Relaxed surfaces of AlTiN2 (R-3m)

Miller indices refer to the conventional cell with roughly a = 2.9 Å, c = 14.7 Å. A slab's termination, or an adsorbate's site, needn't be the most stable one. Unless it was free, the lattice is the bulk crystal's, which may come from another functional.

A (10-14) slab (7 Al, 14 N and 7 Ti atoms), relaxed in r2SCAN:
28
Lattice="2.9059 0 0 0 5.92 0 0 0 27.2388" pbc="T T F"
N 0 3.095 7.314
N 0 0.009 7.391
Ti 1.453 1.573 7.489
Al 1.453 4.516 7.464
N 1.453 4.545 9.419
Al 0 0.005 9.466
N 1.453 1.419 9.49
Ti 0 2.992 9.498
N 0 0.023 11.497
Ti 1.453 4.362 11.505
Al 1.453 1.421 11.56
N 0 2.815 11.611
N 1.453 1.436 13.581
Al 0 2.853 13.619
Ti 0 5.813 13.619
N 1.453 4.269 13.657
N 0 2.891 15.628
Ti 1.453 1.343 15.734
Al 1.453 4.284 15.679
N 0 5.683 15.742
Ti 0 2.714 17.741
N 1.453 4.287 17.749
N 1.453 1.161 17.82
Al 0 5.7 17.772
Ti 1.453 4.133 19.749
Al 1.453 1.19 19.775
N 0 5.697 19.848
N 0 2.61 19.925
